Relaxed structures from a DFT study of H2 adsorbed on Rh(211) precovered with 2.2 (Cp) per nm²

They can include metastable forms and reference structures, such as a clean host or a free molecule. Learned potentials proposed many of the starting structures, and made any amorphous part.

A slab (C20H22Rh120), relaxed in rev-vdW-DF2 with the first 60 atoms held:
162
Lattice="13.4753 0 0 -2.6951 13.2031 0 0 0 25" pbc="T T F"
Rh 6.738 0 6
Rh -0.27 1.32 6
Rh 6.199 2.641 6
Rh -0.808 3.961 6
Rh 5.66 5.281 6
Rh -1.347 6.601 6
Rh 5.121 7.922 6
Rh -1.887 9.242 6
Rh 4.582 10.562 6
Rh -2.426 11.883 6
Rh 2.156 0.44 6.778
Rh 8.624 1.76 6.778
Rh 1.617 3.081 6.778
Rh 8.085 4.401 6.778
Rh 1.078 5.721 6.778
Rh 7.546 7.042 6.778
Rh 0.539 8.362 6.778
Rh 7.007 9.682 6.778
Rh 0 11.002 6.778
Rh 6.468 12.323 6.778
Rh 11.05 0.88 7.556
Rh 4.043 2.2 7.556
Rh 10.511 3.521 7.556
Rh 3.504 4.841 7.556
Rh 9.972 6.161 7.556
Rh 2.965 7.482 7.556
Rh 9.433 8.802 7.556
Rh 2.426 10.122 7.556
Rh 8.894 11.443 7.556
Rh 1.887 12.763 7.556
Rh 0 0 8.334
Rh 6.468 1.32 8.334
Rh -0.539 2.641 8.334
Rh 5.929 3.961 8.334
Rh -1.078 5.281 8.334
Rh 5.39 6.601 8.334
Rh -1.617 7.922 8.334
Rh 4.851 9.242 8.334
Rh -2.156 10.562 8.334
Rh 4.312 11.883 8.334
Rh 8.894 0.44 9.112
Rh 1.887 1.76 9.112
Rh 8.355 3.081 9.112
Rh 1.347 4.401 9.112
Rh 7.816 5.721 9.112
Rh 0.808 7.042 9.112
Rh 7.277 8.362 9.112
Rh 0.27 9.682 9.112
Rh 6.738 11.002 9.112
Rh -0.269 12.323 9.112
Rh 4.312 0.88 9.89
Rh 10.78 2.2 9.89
Rh 3.773 3.521 9.89
Rh 10.241 4.841 9.89
Rh 3.234 6.161 9.89
Rh 9.702 7.482 9.89
Rh 2.695 8.802 9.89
Rh 9.163 10.122 9.89
Rh 2.156 11.443 9.89
Rh 8.624 12.763 9.89
Rh 13.187 1.321 10.654
Rh 6.186 2.638 10.656
Rh 12.659 3.959 10.655
Rh 5.646 5.275 10.657
Rh 12.109 6.595 10.679
Rh 5.099 7.921 10.67
Rh 11.573 9.236 10.691
Rh 4.578 10.561 10.679
Rh 11.042 11.88 10.655
Rh 4.024 13.201 10.672
Rh 2.124 0.439 11.389
Rh 8.595 1.762 11.415
Rh 1.597 3.09 11.409
Rh 8.073 4.383 11.413
Rh 1.063 5.712 11.411
Rh 7.53 7.026 11.386
Rh 0.507 8.342 11.404
Rh 6.974 9.675 11.399
Rh -0.035 10.997 11.399
Rh 6.428 12.322 11.403
Rh 11.04 0.897 12.189
Rh 4.036 2.221 12.189
Rh 10.508 3.52 12.188
Rh 3.5 4.836 12.19
Rh 9.986 6.139 12.204
Rh 2.976 7.464 12.202
Rh 9.435 8.796 12.168
Rh 2.425 10.115 12.168
Rh 8.896 11.454 12.174
Rh 1.889 12.771 12.176
Rh 13.453 0.011 13.016
Rh 6.459 1.338 13.033
Rh -0.536 2.644 13.033
Rh 5.921 3.956 13.033
Rh 12.398 5.256 13.02
Rh 5.384 6.584 13.017
Rh 4.829 9.213 13.248
Rh 11.28 10.589 13.244
Rh 4.27 11.905 13.237
Rh 11.832 7.88 13.25
Rh 8.893 0.439 13.674
Rh 1.864 1.735 13.674
Rh 7.762 5.716 13.681
Rh 0.788 7.02 13.681
Rh 7.232 8.318 13.679
Rh 0.204 9.675 13.711
Rh 6.701 11.002 13.718
Rh -0.301 12.359 13.688
Rh 8.292 3.072 13.835
Rh 1.286 4.379 13.836
Rh 4.251 0.865 14.406
Rh 9.55 7.482 14.428
Rh 2.558 8.815 14.423
Rh 9.027 10.079 14.423
Rh 2.024 11.411 14.427
Rh 8.586 12.746 14.404
Rh 10.729 2.175 14.47
Rh 3.708 3.478 14.474
Rh 10.169 4.832 14.468
Rh 3.175 6.143 14.464
C -1.466 8.124 15.477
C -0.807 9.461 15.491
C 5.03 9.463 15.475
C -1.926 10.444 15.479
C 5.678 10.804 15.488
C 4.549 11.776 15.469
H -0.908 7.245 15.821
H 5.6 8.591 15.817
H -1.741 11.47 15.817
H 4.716 12.807 15.801
C 8.451 3.082 15.999
C 1.435 4.417 15.999
C 10.63 8.302 15.995
C 3.648 9.626 15.985
C 10.342 9.757 15.992
C 3.348 11.08 15.987
H -0.009 9.622 16.24
H 6.474 10.972 16.239
C 9.531 2.107 16.282
H 7.415 2.864 16.282
C 2.499 3.428 16.285
H 0.397 4.212 16.284
C 9.043 4.411 16.277
C 2.046 5.739 16.273
H 9.333 1.076 16.58
H 2.282 2.398 16.57
C 10.742 2.818 16.573
C 3.72 4.122 16.576
C 10.44 4.251 16.569
H 8.438 5.271 16.565
C 3.44 5.559 16.567
H 1.456 6.608 16.571
H 10.285 7.682 16.838
H 3.306 8.999 16.824
H 9.779 10.204 16.827
H 2.787 11.522 16.826
H 4.088 6.294 17.048
H 11.624 2.391 17.051
H 4.596 3.687 17.059
H 11.073 4.994 17.057
H 7.91 12.345 18.537
H 8.637 12.534 18.538

A slab (C20H22Rh120), relaxed in rev-vdW-DF2 with the first 60 atoms held:
162
Lattice="13.4753 0 0 -2.6951 13.2031 0 0 0 25" pbc="T T F"
Rh 6.738 0 6
Rh -0.27 1.32 6
Rh 6.199 2.641 6
Rh -0.808 3.961 6
Rh 5.66 5.281 6
Rh -1.347 6.601 6
Rh 5.121 7.922 6
Rh -1.887 9.242 6
Rh 4.582 10.562 6
Rh -2.426 11.883 6
Rh 2.156 0.44 6.778
Rh 8.624 1.76 6.778
Rh 1.617 3.081 6.778
Rh 8.085 4.401 6.778
Rh 1.078 5.721 6.778
Rh 7.546 7.042 6.778
Rh 0.539 8.362 6.778
Rh 7.007 9.682 6.778
Rh 0 11.002 6.778
Rh 6.468 12.323 6.778
Rh 11.05 0.88 7.556
Rh 4.043 2.2 7.556
Rh 10.511 3.521 7.556
Rh 3.504 4.841 7.556
Rh 9.972 6.161 7.556
Rh 2.965 7.482 7.556
Rh 9.433 8.802 7.556
Rh 2.426 10.122 7.556
Rh 8.894 11.443 7.556
Rh 1.887 12.763 7.556
Rh 0 0 8.334
Rh 6.468 1.32 8.334
Rh -0.539 2.641 8.334
Rh 5.929 3.961 8.334
Rh -1.078 5.281 8.334
Rh 5.39 6.601 8.334
Rh -1.617 7.922 8.334
Rh 4.851 9.242 8.334
Rh -2.156 10.562 8.334
Rh 4.312 11.883 8.334
Rh 8.894 0.44 9.112
Rh 1.887 1.76 9.112
Rh 8.355 3.081 9.112
Rh 1.347 4.401 9.112
Rh 7.816 5.721 9.112
Rh 0.808 7.042 9.112
Rh 7.277 8.362 9.112
Rh 0.27 9.682 9.112
Rh 6.738 11.002 9.112
Rh -0.269 12.323 9.112
Rh 4.312 0.88 9.89
Rh 10.78 2.2 9.89
Rh 3.773 3.521 9.89
Rh 10.241 4.841 9.89
Rh 3.234 6.161 9.89
Rh 9.702 7.482 9.89
Rh 2.695 8.802 9.89
Rh 9.163 10.122 9.89
Rh 2.156 11.443 9.89
Rh 8.624 12.763 9.89
Rh 13.198 1.318 10.654
Rh 6.18 2.638 10.672
Rh 12.648 3.962 10.654
Rh 5.647 5.278 10.656
Rh 12.12 6.6 10.654
Rh 5.107 7.915 10.657
Rh 11.57 9.235 10.678
Rh 4.56 10.561 10.669
Rh 11.034 11.877 10.69
Rh 4.039 13.201 10.678
Rh 2.121 0.435 11.398
Rh 8.584 1.76 11.402
Rh 1.584 3.079 11.389
Rh 8.056 4.403 11.415
Rh 1.058 5.731 11.409
Rh 7.533 7.024 11.413
Rh 0.524 8.352 11.411
Rh 6.991 9.667 11.385
Rh -0.032 10.982 11.403
Rh 6.435 12.316 11.399
Rh 11.052 0.892 12.173
Rh 4.044 2.208 12.176
Rh 10.5 3.538 12.188
Rh 3.496 4.862 12.189
Rh 9.968 6.16 12.187
Rh 2.961 7.476 12.189
Rh 9.446 8.779 12.204
Rh 2.436 10.105 12.201
Rh 8.896 11.437 12.167
Rh 1.885 12.756 12.168
Rh 12.913 2.65 13.015
Rh 5.919 3.979 13.032
Rh -1.075 5.284 13.033
Rh 5.382 6.597 13.033
Rh 11.86 7.896 13.019
Rh 4.845 9.224 13.016
Rh 13.435 0.026 13.242
Rh 6.425 1.342 13.235
Rh 11.292 10.519 13.248
Rh 4.289 11.853 13.246
Rh 8.856 0.439 13.716
Rh 1.854 1.796 13.686
Rh 8.353 3.08 13.674
Rh 1.324 4.376 13.673
Rh 7.223 8.357 13.68
Rh 0.249 9.661 13.68
Rh 6.693 10.96 13.677
Rh -0.336 12.315 13.71
Rh 7.752 5.713 13.836
Rh 0.747 7.018 13.839
Rh 4.178 0.849 14.426
Rh 10.74 2.184 14.402
Rh 3.712 3.506 14.406
Rh 9.01 10.123 14.427
Rh 2.018 11.456 14.422
Rh 8.487 12.72 14.423
Rh 10.19 4.815 14.468
Rh 3.17 6.118 14.473
Rh 9.63 7.474 14.466
Rh 2.636 8.785 14.462
C 7.831 0.241 15.487
C 6.703 1.214 15.469
C -2.005 10.763 15.477
C -1.347 12.1 15.489
C 4.487 12.104 15.476
C -2.466 13.082 15.479
H 0.413 0.904 15.816
H 6.873 2.245 15.8
H -1.447 9.884 15.82
H 5.055 11.231 15.818
C 5.503 0.52 15.988
C 7.914 5.725 15.999
C 0.901 7.057 16.002
C 10.092 10.939 15.994
C 3.106 12.269 15.986
C 9.803 12.394 15.992
H 8.629 0.408 16.235
H -0.547 12.26 16.236
C 8.994 4.75 16.281
H 6.879 5.506 16.286
C 1.968 6.071 16.288
H -0.136 6.85 16.289
C 8.507 7.054 16.275
C 1.509 8.381 16.272
H 8.796 3.72 16.578
H 1.754 5.042 16.578
C 10.206 5.461 16.571
C 3.187 6.768 16.575
C 9.904 6.894 16.567
H 7.902 7.914 16.564
C 2.905 8.205 16.564
H 0.919 9.248 16.569
H 4.942 0.964 16.826
H 9.745 10.318 16.836
H 2.761 11.642 16.824
H 9.239 12.84 16.826
H 11.089 5.035 17.047
H 3.552 8.942 17.042
H 4.067 6.337 17.054
H 10.538 7.637 17.052
H 3.509 3.276 18.539
H 3.813 3.946 18.688

A slab (C20H20Rh120), relaxed in rev-vdW-DF2 with the first 60 atoms held:
160
Lattice="13.4753 0 0 -2.6951 13.2031 0 0 0 25" pbc="T T F"
Rh 6.738 0 6
Rh -0.27 1.32 6
Rh 6.199 2.641 6
Rh -0.808 3.961 6
Rh 5.66 5.281 6
Rh -1.347 6.601 6
Rh 5.121 7.922 6
Rh -1.887 9.242 6
Rh 4.582 10.562 6
Rh -2.426 11.883 6
Rh 2.156 0.44 6.778
Rh 8.624 1.76 6.778
Rh 1.617 3.081 6.778
Rh 8.085 4.401 6.778
Rh 1.078 5.721 6.778
Rh 7.546 7.042 6.778
Rh 0.539 8.362 6.778
Rh 7.007 9.682 6.778
Rh 0 11.002 6.778
Rh 6.468 12.323 6.778
Rh 11.05 0.88 7.556
Rh 4.043 2.2 7.556
Rh 10.511 3.521 7.556
Rh 3.504 4.841 7.556
Rh 9.972 6.161 7.556
Rh 2.965 7.482 7.556
Rh 9.433 8.802 7.556
Rh 2.426 10.122 7.556
Rh 8.894 11.443 7.556
Rh 1.887 12.763 7.556
Rh 0 0 8.334
Rh 6.468 1.32 8.334
Rh -0.539 2.641 8.334
Rh 5.929 3.961 8.334
Rh -1.078 5.281 8.334
Rh 5.39 6.601 8.334
Rh -1.617 7.922 8.334
Rh 4.851 9.242 8.334
Rh -2.156 10.562 8.334
Rh 4.312 11.883 8.334
Rh 8.894 0.44 9.112
Rh 1.887 1.76 9.112
Rh 8.355 3.081 9.112
Rh 1.347 4.401 9.112
Rh 7.816 5.721 9.112
Rh 0.808 7.042 9.112
Rh 7.277 8.362 9.112
Rh 0.27 9.682 9.112
Rh 6.738 11.002 9.112
Rh -0.269 12.323 9.112
Rh 4.312 0.88 9.89
Rh 10.78 2.2 9.89
Rh 3.773 3.521 9.89
Rh 10.241 4.841 9.89
Rh 3.234 6.161 9.89
Rh 9.702 7.482 9.89
Rh 2.695 8.802 9.89
Rh 9.163 10.122 9.89
Rh 2.156 11.443 9.89
Rh 8.624 12.763 9.89
Rh 6.725 -0.001 10.662
Rh 13.198 1.314 10.658
Rh 6.184 2.635 10.668
Rh 12.648 3.956 10.658
Rh 5.644 5.272 10.657
Rh 12.11 6.598 10.659
Rh 5.1 7.916 10.658
Rh 11.571 9.243 10.662
Rh 4.56 10.568 10.662
Rh 11.035 11.881 10.662
Rh 2.144 0.424 11.415
Rh 8.61 1.748 11.426
Rh 1.597 3.073 11.401
Rh 8.062 4.395 11.426
Rh 1.062 5.72 11.387
Rh 7.532 7.021 11.411
Rh 0.524 8.366 11.398
Rh 6.984 9.678 11.393
Rh -0.023 11.005 11.424
Rh 6.451 12.343 11.422
Rh 11.052 0.883 12.184
Rh 4.05 2.188 12.199
Rh 10.511 3.522 12.211
Rh 3.501 4.854 12.203
Rh 9.97 6.154 12.186
Rh 2.963 7.481 12.198
Rh 9.443 8.788 12.191
Rh 2.427 10.123 12.234
Rh 8.89 11.457 12.191
Rh 1.887 12.754 12.193
Rh 13.471 0.011 13.036
Rh 6.464 1.308 13.026
Rh 12.928 2.644 13.02
Rh 5.924 3.962 13.042
Rh 12.397 5.275 13.032
Rh 5.394 6.6 13.002
Rh 11.857 7.915 13.03
Rh 4.842 9.247 13.006
Rh 11.311 10.566 13.037
Rh 4.306 11.885 13.024
Rh 1.853 1.788 13.676
Rh 8.331 3.07 13.671
Rh 1.339 4.412 13.692
Rh 0.76 7.016 13.676
Rh 7.249 8.378 13.67
Rh 0.247 9.649 13.683
Rh 6.716 10.964 13.666
Rh 7.754 5.722 13.832
Rh -0.335 12.327 13.815
Rh 8.84 0.414 13.899
Rh 10.783 2.179 14.442
Rh 3.711 3.507 14.402
Rh 9.11 10.104 14.397
Rh 4.24 0.893 14.475
Rh 10.177 4.833 14.464
Rh 3.213 6.13 14.539
Rh 9.636 7.494 14.464
Rh 2.653 8.75 14.48
Rh 2.073 11.427 14.477
Rh 8.588 12.706 14.476
C 8.767 1.084 16.035
C 7.907 5.789 15.993
C -0.236 12.397 15.972
C 6.112 12.856 15.982
H 5.563 7.28 16.133
H 5.242 12.208 16.09
H 7.853 1.662 16.184
C 4.482 7.266 16.249
H -1.282 12.206 16.24
C 3.089 0.501 16.269
C 8.966 4.794 16.262
H 6.878 5.572 16.3
C 8.527 7.106 16.279
C 3.663 8.469 16.34
C 0.805 11.387 16.251
C 7.489 12.428 16.309
C 10.119 1.587 16.353
C 10.973 0.407 16.519
C 2.3 8.029 16.515
H 0.55 10.364 16.521
C 4.474 0.291 16.583
H 2.509 1.378 16.558
H 8.722 3.777 16.561
C 10.193 5.476 16.562
C 3.694 6.121 16.598
C 2.325 6.559 16.568
C 9.92 6.912 16.568
H 7.948 7.98 16.581
H 4.077 9.441 16.615
C 2.035 12.053 16.579
H 7.708 11.448 16.737
H 1.468 5.95 16.849
H 4.07 5.154 16.931
H 11.931 0.437 17.037
H 10.271 2.47 16.982
H 11.07 5.033 17.037
H 10.578 7.645 17.035
H 1.492 8.606 16.964
H 5.126 1.012 17.078
H 2.881 11.599 17.099
